Relaxed surfaces of Ti5NbO12 (C2/m)

Miller indices refer to the conventional cell with roughly a = 8.9 Å, b = 6.7 Å, c = 7.3 Å, beta = 113.7°. A slab's termination, or an adsorbate's site, needn't be the most stable one. Unless it was free, the lattice is the bulk crystal's, which may come from another functional.

A (010) slab (3 Nb, 36 O and 15 Ti atoms, net moment 0.6 μB), relaxed in r2SCAN:
54
Lattice="7.1884 0 0 -3.4891 8.1258 0 0 0 23.9486" pbc="T T F"
O 4.219 1.385 7.444
O -0.519 6.741 7.444
O -1.745 4.063 7.481
Nb 3.594 0 8.526
O 1.721 0.847 8.48
O -0.518 1.854 8.512
O 2.966 3.541 8.503
O 0.733 4.585 8.503
O 4.217 6.271 8.512
O 1.978 7.279 8.48
Ti 4.843 2.748 8.581
Ti -1.144 5.378 8.581
Ti 0 0 8.847
Ti 1.185 2.737 8.772
Ti 2.514 5.389 8.772
O 4.211 1.341 10.005
O -1.745 4.063 10
O -0.512 6.785 10.005
O 0 0 10.633
O 1.215 2.69 10.571
O 2.484 5.435 10.571
O 2.409 0.553 11.974
Ti 4.278 1.305 11.974
Ti 0.635 1.378 11.974
O 6.024 2.174 11.974
O 3.642 3.247 11.974
Ti -1.745 4.063 11.974
Nb 1.85 4.063 11.974
O 0.057 4.879 11.974
O -2.325 5.951 11.974
Ti 3.064 6.748 11.974
Ti -0.579 6.821 11.974
O 1.29 7.573 11.974
O 0 0 13.316
O 1.215 2.69 13.378
O 2.484 5.435 13.378
O 4.211 1.341 13.944
O -1.745 4.063 13.949
O -0.512 6.785 13.944
Ti 0 0 15.102
Ti 1.185 2.737 15.176
Ti 2.514 5.389 15.176
Nb 3.594 0 15.423
O -0.518 1.854 15.437
Ti 4.843 2.748 15.367
O 2.966 3.541 15.445
O 0.733 4.585 15.445
Ti -1.144 5.378 15.367
O 4.217 6.271 15.437
O 1.721 0.847 15.468
O 1.978 7.279 15.468
O 4.219 1.385 16.505
O -1.745 4.063 16.468
O -0.519 6.741 16.505

A (010) slab with H2O added as an adsorbate (2 H, 3 Nb, 37 O and 15 Ti atoms, net moment 0.4 μB), relaxed in r2SCAN with the first 33 atoms held:
57
Lattice="7.1884 0 0 -3.4891 8.1258 0 0 0 23.9486" pbc="T T F"
O 4.219 1.385 6.194
O -1.745 4.063 6.231
O -0.519 6.741 6.194
O 1.721 0.847 7.23
O 1.978 7.279 7.23
Nb 3.594 0 7.276
O -0.518 1.854 7.262
Ti 4.843 2.748 7.331
O 2.966 3.541 7.253
O 0.733 4.585 7.253
Ti -1.144 5.378 7.331
O 4.217 6.271 7.262
Ti 1.185 2.737 7.522
Ti 2.514 5.389 7.522
Ti 0 0 7.597
O -1.745 4.063 8.75
O 4.211 1.341 8.755
O -0.512 6.785 8.755
O 1.215 2.69 9.321
O 2.484 5.435 9.321
O 0 0 9.383
O 2.409 0.553 10.724
Ti 4.278 1.305 10.724
Ti 0.635 1.378 10.724
O 6.024 2.174 10.724
O 3.642 3.247 10.724
Ti -1.745 4.063 10.724
Nb 1.85 4.063 10.724
O 0.057 4.879 10.724
O -2.325 5.951 10.724
Ti 3.064 6.748 10.724
Ti -0.579 6.821 10.724
O 1.29 7.573 10.724
O -3.469 8.108 12.041
O 1.216 2.683 12.138
O 2.508 5.446 12.107
O 4.189 1.339 12.7
O 5.411 4.077 12.699
O -0.531 6.796 12.702
Ti 0.007 0.007 13.825
Ti 2.502 5.391 13.905
Ti 1.192 2.756 13.999
O -0.562 1.82 14.075
Ti 4.851 2.75 14.085
O 0.732 4.636 14.082
Ti -1.156 5.413 14.091
Nb 3.601 0.014 14.183
O 2.98 3.558 14.187
O 4.223 6.263 14.198
O 1.979 7.29 14.209
O 1.709 0.844 14.252
O -1.64 4.021 15.227
O 4.221 1.399 15.264
O -0.511 6.737 15.26
H -0.138 3.399 16.12
O 0.764 3.007 16.169
H 0.686 2.205 16.695
